Relaxed structures: Pm-3m TlCl(100) on Fd-3m C(100)

4 cells of TlCl(100) on 9 of C(100), with [010] along [011]; the film is strained by −0.6% and −0.6% in the plane and +0.5% along its normal. The learned potential PET-MAD placed the film on the substrate, for up to three pairs of terminations. DFT then relaxed up to 6 Å on each side of the interface, with the rest of the substrate held and the rest of the film rigid, and the same atoms of each slab alone.

The strained slab of Pm-3m TlCl(100) alone (20 Cl and 20 Tl atoms), relaxed in r2SCAN+rVV10:
40
Lattice="7.5494 0 0 0 7.5494 0 0 0 32" pbc="T T F"
Tl 5.299 2.781 6.811
Tl 1.524 6.555 6.811
Cl 3.41 0.893 8.278
Cl 7.185 0.894 8.277
Cl 3.41 4.668 8.279
Cl 7.184 4.668 8.278
Tl 1.522 2.781 9.961
Tl 5.298 6.557 9.961
Tl 5.297 2.782 10.492
Tl 1.524 6.555 10.492
Cl 3.411 0.893 12.185
Cl 7.185 0.893 12.185
Cl 3.411 4.667 12.185
Cl 7.185 4.668 12.185
Tl 1.524 2.779 14.106
Tl 5.299 2.779 14.106
Tl 1.524 6.553 14.106
Tl 5.299 6.553 14.106
Cl 3.412 0.891 16.015
Cl 7.187 0.891 16.015
Cl 3.412 4.666 16.015
Cl 7.187 4.666 16.015
Tl 1.524 2.779 17.924
Tl 5.299 2.779 17.924
Tl 1.524 6.553 17.924
Tl 5.299 6.553 17.924
Cl 3.412 0.891 19.832
Cl 7.187 0.891 19.832
Cl 3.412 4.666 19.832
Cl 7.187 4.666 19.832
Tl 1.524 2.78 21.523
Tl 5.299 6.555 21.523
Tl 5.3 2.781 22.047
Tl 1.525 6.556 22.047
Cl 3.414 0.897 23.747
Cl 7.182 0.889 23.747
Cl 3.407 4.663 23.747
Cl 7.189 4.671 23.747
Tl 1.528 2.778 25.245
Tl 5.303 6.553 25.245
